Relaxed crystal structures

RuTa2O7 (Pmmm), relaxed in r2SCAN+rVV10:
{"group": "Pmmm", "cell": {"a": 3.771, "b": 4.038, "c": 8.251}, "sites": [["Ru", "1a", 0, 0, 0], ["Ta", "2r", 0, 0.5, 0.2709], ["O", "1b", 0.5, 0, 0], ["O", "1e", 0, 0.5, 0], ["O", "1g", 0, 0.5, 0.5], ["O", "2q", 0, 0, 0.2494], ["O", "2t", 0.5, 0.5, 0.2451]]}

RuTa2O7 (C2/c), relaxed in r2SCAN+rVV10:
{"group": "C2/c", "cell": {"a": 17.464, "b": 4.776, "c": 5.472, "beta": 90.92}, "sites": [["Ru", "4c", 0.25, 0.25, 0], ["Ta", "8f", 0.4008, 0.247, 0.6826], ["O", "8f", 0.2901, 0.5679, 0.1953], ["O", "8f", 0.3535, 0.0661, 0.998], ["O", "8f", 0.4235, 0.5614, 0.8997], ["O", "4e", 0.5, 0.0931, 0.75]]}

RuTa2O7 (P21/c), relaxed in r2SCAN+rVV10:
{"group": "P2_1/c", "cell": {"a": 34.935, "b": 4.753, "c": 5.472, "beta": 91.33}, "sites": [["Ru", "4e", 0.0358, 0.0004, 0.8409], ["Ru", "4e", 0.1062, 0.0035, 0.5129], ["Ta", "4e", 0.1824, 0.9956, 0.2013], ["Ta", "4e", 0.2815, 0.9928, 0.3436], ["Ta", "4e", 0.3611, 0.0071, 0.0173], ["Ta", "4e", 0.4602, 0.0071, 0.1632], ["O", "4e", 0.0154, 0.6851, 0.6355], ["O", "4e", 0.0558, 0.3122, 0.0372], ["O", "4e", 0.0863, 0.692, 0.3122], ["O", "4e", 0.1271, 0.3148, 0.7145], ["O", "4e", 0.1582, 0.814, 0.5118], ["O", "4e", 0.1938, 0.3101, 0.4201], ["O", "4e", 0.2319, 0.8405, 0.2708], ["O", "4e", 0.2705, 0.312, 0.1245], ["O", "4e", 0.3056, 0.8248, 0.023], ["O", "4e", 0.337, 0.1752, 0.3379], ["O", "4e", 0.3721, 0.688, 0.2365], ["O", "4e", 0.4106, 0.1592, 0.0902], ["O", "4e", 0.4492, 0.688, 0.944], ["O", "4e", 0.4843, 0.1752, 0.8426]]}

RuTa2O7 (Cm), relaxed in r2SCAN+rVV10:
{"group": "Cm", "cell": {"a": 20.503, "b": 3.826, "c": 11.923, "beta": 121.04}, "sites": [["Ru", "2a", 0.077, 0, 0.632], ["Ru", "2a", 0.9314, 0, 0.4087], ["Ru", "2a", 0.8913, 0, 0.6384], ["Ta", "2a", 0.1129, 0, 0.3847], ["Ta", "2a", -0.0018, 0, 0.0028], ["Ta", "2a", 0.1809, 0, 0.0002], ["Ta", "2a", 0.8248, 0, 0.0397], ["Ta", "2a", 0.7143, 0, 0.6629], ["Ta", "2a", 0.2979, 0, 0.3814], ["O", "2a", 0.5028, 0, 0.0194], ["O", "2a", 0.7108, 0, 0.0192], ["O", "2a", 0.2951, 0, 0.0243], ["O", "2a", 0.5972, 0, 0.6325], ["O", "2a", 0.411, 0, 0.4088], ["O", "2a", 0.3773, 0, 0.606], ["O", "2a", 0.635, 0, 0.4404], ["O", "2a", 0.1806, 0, 0.6219], ["O", "2a", 0.8295, 0, 0.4226], ["O", "2a", 0.1021, 0, 0.0299], ["O", "2a", 0.9053, 0, 0.0147], ["O", "2a", 0.9498, 0, 0.8199], ["O", "2a", 0.0546, 0, 0.2123], ["O", "2a", 0.1255, 0, 0.8192], ["O", "2a", 0.8792, 0, 0.2222], ["O", "2a", 0.2515, 0, 0.2077], ["O", "2a", 0.7555, 0, 0.8374], ["O", "2a", 0.7972, 0, 0.6473], ["O", "2a", 0.2155, 0, 0.4051], ["O", "2a", 0.975, 0, 0.6018], ["O", "2a", 0.0339, 0, 0.4335]]}

RuTa2O7 (Pnna), relaxed in r2SCAN+rVV10:
{"group": "Pnna", "cell": {"a": 5.576, "b": 17.473, "c": 4.718}, "sites": [["Ru", "4d", 0.0046, 0.25, 0.25], ["Ta", "8e", 0.7002, 0.401, 0.2486], ["O", "8e", 0.2349, 0.2947, 0.526], ["O", "8e", 0.9949, 0.3502, 0.0401], ["O", "8e", 0.9362, 0.4267, 0.5374], ["O", "4c", 0.75, 0.5, 0.0834]]}

TiTa2O7 (Pnna), no spin, relaxed in r2SCAN+rVV10:
{"group": "Pnna", "cell": {"a": 5.595, "b": 17.227, "c": 4.716}, "sites": [["Ti", "4d", 0.0393, 0.25, 0.25], ["Ta", "8e", 0.6934, 0.3999, 0.2508], ["O", "8e", 0.229, 0.2937, 0.529], ["O", "8e", 0.9925, 0.3486, 0.0466], ["O", "8e", 0.9272, 0.4267, 0.5429], ["O", "4c", 0.75, 0.5, 0.0852]]}

RuTa2O7 (Pnma), relaxed in r2SCAN+rVV10:
{"group": "Pnma", "cell": {"a": 5.473, "b": 17.579, "c": 4.777}, "sites": [["Ru", "4a", 0, 0, 0], ["Ta", "8d", 0.6804, 0.1498, 0.997], ["O", "8d", 0.1928, 0.0394, 0.318], ["O", "8d", 0.9951, 0.1031, 0.816], ["O", "8d", 0.8947, 0.1713, 0.3101], ["O", "4c", 0.7224, 0.25, 0.8485]]}

RuTa2O7 (P1), relaxed in r2SCAN+rVV10:
{"group": "P1", "cell": {"a": 9.117, "b": 4.77, "c": 5.471, "alpha": 89.84, "beta": 90.77, "gamma": 74.87}, "sites": [["Ru", "1a", 0.5, 0, 0], ["Ru", "1a", 0.7884, 0.8621, 0.6973], ["Ta", "1a", 0.501, 0.5077, 0.5038], ["Ta", "1a", 0.8067, 0.3457, 0.1889], ["Ta", "1a", 0.196, 0.148, 0.3096], ["Ta", "1a", 0.1829, 0.6427, 0.8105], ["O", "1a", 0.5749, 0.2791, 0.2026], ["O", "1a", 0.5798, 0.1354, 0.6979], ["O", "1a", 0.4248, 0.7166, 0.8033], ["O", "1a", 0.4152, 0.8643, 0.3062], ["O", "1a", 0.7059, 0.7112, 1.0033], ["O", "1a", 0.6996, 0.5785, 0.4974], ["O", "1a", 0.292, 0.2857, -0.0012], ["O", "1a", 0.2948, 0.42, 0.501], ["O", "1a", 0.8485, 0.1278, 0.9139], ["O", "1a", 0.8422, 0.0176, 0.4162], ["O", "1a", 0.1512, 0.8603, 0.0984], ["O", "1a", 0.1557, 0.9809, 0.5992], ["O", "1a", -0.0058, 0.5954, 0.7482], ["O", "1a", 0.002, 0.4089, 0.248]]}
